Relaxed structures: Fm-3m LiBr(100) on P-62m CaP(10-10)

6 cells of LiBr(100) on 2 of CaP(10-10), with [011] along [1-210]; the film is strained by −0.9% and −1.2% in the plane and +0.9% along its normal. The learned potential PET-MAD placed the film on the substrate, for up to three pairs of terminations. DFT then relaxed up to 6 Å on each side of the interface, with the rest of the substrate held and the rest of the film rigid, and the same atoms of each slab alone.

The interface (42 Br, 48 Ca, 42 Li and 48 P atoms), relaxed in r2SCAN+rVV10:
180
Lattice="0 7.626 0 -11.4084 0 0 0 0 57.6" pbc="T T F"
Ca -8.556 5.466 6.857
Ca -2.852 5.466 6.857
P -10.304 7.566 6.891
P -6.817 7.575 6.89
P -4.599 7.566 6.891
P -1.113 7.575 6.89
Ca -5.704 2.434 7.133
Ca 0.001 2.434 7.133
Ca -8.556 1.046 9.024
Ca -2.852 1.046 9.024
P -9.682 3.79 8.977
P -7.43 3.786 8.974
P -3.978 3.79 8.977
P -1.726 3.786 8.974
Ca -5.707 6.144 9.093
Ca -0.003 6.144 9.093
Ca -5.704 2.622 11.087
Ca 0 2.622 11.087
P -10.261 0 11.237
P -6.852 0 11.237
P -4.557 0 11.237
P -1.147 0 11.237
Ca -8.556 5.176 11.397
Ca -2.852 5.176 11.397
Ca -8.556 1.363 13.279
Ca -2.852 1.363 13.279
P -10.261 3.813 13.438
P -6.852 3.813 13.438
P -4.557 3.813 13.438
P -1.147 3.813 13.438
Ca -5.704 6.451 13.605
Ca 0 6.451 13.605
P -9.674 0 15.64
P -7.439 0 15.64
P -3.97 0 15.64
P -1.734 0 15.64
Ca -5.704 2.349 15.64
Ca 0 2.349 15.64
Ca -8.556 4.9 15.64
Ca -2.852 4.9 15.64
Ca -5.704 6.451 17.674
Ca 0 6.451 17.674
P -10.261 3.813 17.841
P -6.852 3.813 17.841
P -4.557 3.813 17.841
P -1.147 3.813 17.841
Ca -8.556 1.363 18.001
Ca -2.852 1.363 18.001
Ca -8.556 5.176 19.883
Ca -2.852 5.176 19.883
P -10.261 0 20.043
P -6.852 0 20.043
P -4.557 0 20.043
P -1.147 0 20.043
Ca -5.704 2.638 20.209
Ca 0 2.638 20.209
Ca -8.556 1.087 22.244
Ca -2.852 1.087 22.244
P -9.674 3.813 22.244
P -7.439 3.813 22.244
P -3.97 3.813 22.244
P -1.734 3.813 22.244
Ca -5.704 6.162 22.244
Ca 0 6.162 22.244
Ca -5.704 2.638 24.279
Ca 0 2.638 24.279
P -10.261 0 24.445
P -6.852 0 24.445
P -4.557 0 24.445
P -1.147 0 24.445
Ca -8.556 5.176 24.605
Ca -2.852 5.176 24.605
Ca -8.557 1.369 26.49
Ca -2.853 1.368 26.492
P -10.265 3.833 26.599
P -6.851 3.833 26.599
P -4.544 3.834 26.615
P -1.163 3.834 26.613
Ca -5.695 6.462 26.828
Ca -0.013 6.463 26.828
Ca -5.707 2.362 28.755
Ca -0.002 2.361 28.754
Ca -2.856 4.921 28.85
Ca -8.561 4.961 28.758
P -9.691 0.021 28.906
P -7.426 0.02 28.906
P -3.976 0.03 28.926
P -1.734 0.03 28.925
P -10.232 3.891 30.836
P -6.895 3.895 30.827
P -4.634 3.824 30.925
P -1.083 3.823 30.915
Ca -8.556 1.618 31.01
Ca -5.634 6.419 30.974
Ca -0.076 6.417 30.97
Ca -2.856 1.638 31.177
Li -8.571 4.519 32.593
Br -2.859 6.653 32.743
Li -5.739 3.331 32.972
Li -0.037 3.324 32.989
Br -10.513 0.88 33.187
Br -6.574 0.876 33.194
Br -2.795 2.178 34.334
Li -1.223 0.092 34.393
Li -4.418 0.191 34.385
Br -10.531 5.23 34.366
Br -6.696 5.206 34.36
Li -8.59 6.999 34.469
Li -2.859 1.851 36.948
Li -10.477 5.392 36.944
Li -6.681 5.389 36.929
Br -4.752 7.433 36.916
Br -0.985 7.435 36.949
Br -8.576 7.462 36.978
Br -8.581 3.538 37.166
Br -4.781 3.611 37.184
Br -0.963 3.619 37.211
Li -10.486 1.777 37.268
Li -6.671 1.774 37.26
Li -2.877 5.425 37.261
Br -10.477 1.697 39.852
Br -6.675 1.697 39.852
Br -2.872 1.697 39.852
Li -8.576 3.604 39.852
Li -4.773 3.604 39.852
Li -0.971 3.604 39.852
Br -10.477 5.51 39.852
Br -6.675 5.51 39.852
Br -2.872 5.51 39.852
Li -8.576 7.417 39.852
Li -4.773 7.417 39.852
Li -0.971 7.417 39.852
Li -10.477 1.697 42.598
Li -6.675 1.697 42.598
Li -2.872 1.697 42.598
Br -8.576 3.604 42.598
Br -4.773 3.604 42.598
Br -0.971 3.604 42.598
Li -10.477 5.51 42.598
Li -6.675 5.51 42.598
Li -2.872 5.51 42.598
Br -8.576 7.417 42.598
Br -4.773 7.417 42.598
Br -0.971 7.417 42.598
Br -10.477 1.697 45.344
Br -6.675 1.697 45.344
Br -2.872 1.697 45.344
Li -8.576 3.604 45.344
Li -4.773 3.604 45.344
Li -0.971 3.604 45.344
Br -10.477 5.51 45.344
Br -6.675 5.51 45.344
Br -2.872 5.51 45.344
Li -8.576 7.417 45.344
Li -4.773 7.417 45.344
Li -0.971 7.417 45.344
Br -8.573 3.601 48.044
Br -4.77 3.601 48.044
Br -0.967 3.601 48.044
Br -8.573 7.414 48.044
Br -4.77 7.414 48.044
Br -0.967 7.414 48.044
Li -10.466 1.704 48.131
Li -6.663 1.704 48.131
Li -2.86 1.704 48.131
Li -10.466 5.516 48.131
Li -6.663 5.516 48.131
Li -2.86 5.516 48.131
Li -8.576 3.605 50.614
Li -4.773 3.605 50.614
Li -0.97 3.605 50.614
Li -8.576 7.418 50.614
Li -4.773 7.418 50.614
Li -0.97 7.418 50.614
Br -10.477 1.693 50.857
Br -6.675 1.693 50.857
Br -2.872 1.693 50.857
Br -10.477 5.506 50.857
Br -6.675 5.506 50.857
Br -2.872 5.506 50.857

The strained slab of Fm-3m LiBr(100) alone (42 Br and 42 Li atoms), relaxed in r2SCAN+rVV10:
84
Lattice="0 7.626 0 -11.4084 0 0 0 0 30.24" pbc="T T F"
Br -10.484 1.732 6.861
Br -6.686 1.731 6.866
Br -2.878 1.742 6.86
Br -10.487 5.548 6.859
Br -6.686 5.545 6.854
Br -2.882 5.556 6.859
Li -8.581 3.641 7.108
Li -4.788 3.664 7.11
Li -0.977 3.661 7.11
Li -8.591 7.452 7.111
Li -4.783 7.465 7.112
Li -0.985 7.464 7.111
Li -10.489 1.742 9.569
Li -6.684 1.742 9.57
Li -2.883 1.744 9.563
Li -10.488 5.555 9.572
Li -6.687 5.555 9.575
Li -2.882 5.557 9.585
Br -8.584 3.643 9.675
Br -4.783 3.646 9.679
Br -0.98 3.645 9.678
Br -8.585 7.457 9.678
Br -4.784 7.458 9.677
Br -0.979 7.459 9.678
Br -10.488 1.74 12.38
Br -6.685 1.74 12.38
Br -2.883 1.74 12.38
Li -8.587 3.647 12.38
Li -4.784 3.647 12.38
Li -0.981 3.647 12.38
Br -10.488 5.553 12.38
Br -6.685 5.553 12.38
Br -2.883 5.553 12.38
Li -8.587 7.46 12.38
Li -4.784 7.46 12.38
Li -0.981 7.46 12.38
Li -10.488 1.74 15.126
Li -6.685 1.74 15.126
Li -2.883 1.74 15.126
Br -8.587 3.647 15.126
Br -4.784 3.647 15.126
Br -0.981 3.647 15.126
Li -10.488 5.553 15.126
Li -6.685 5.553 15.126
Li -2.883 5.553 15.126
Br -8.587 7.46 15.126
Br -4.784 7.46 15.126
Br -0.981 7.46 15.126
Br -10.488 1.74 17.872
Br -6.685 1.74 17.872
Br -2.883 1.74 17.872
Li -8.587 3.647 17.872
Li -4.784 3.647 17.872
Li -0.981 3.647 17.872
Br -10.488 5.553 17.872
Br -6.685 5.553 17.872
Br -2.883 5.553 17.872
Li -8.587 7.46 17.872
Li -4.784 7.46 17.872
Li -0.981 7.46 17.872
Br -8.583 3.644 20.573
Br -4.78 3.644 20.573
Br -0.978 3.644 20.573
Br -8.583 7.457 20.573
Br -4.78 7.457 20.573
Br -0.978 7.457 20.573
Li -10.476 1.747 20.659
Li -6.673 1.747 20.659
Li -2.871 1.747 20.659
Li -10.476 5.56 20.659
Li -6.673 5.56 20.659
Li -2.871 5.56 20.659
Li -8.586 3.648 23.143
Li -4.784 3.648 23.143
Li -0.981 3.648 23.143
Li -8.586 7.461 23.143
Li -4.784 7.461 23.143
Li -0.981 7.461 23.143
Br -10.488 1.736 23.386
Br -6.685 1.736 23.386
Br -2.883 1.736 23.386
Br -10.488 5.549 23.386
Br -6.685 5.549 23.386
Br -2.883 5.549 23.386
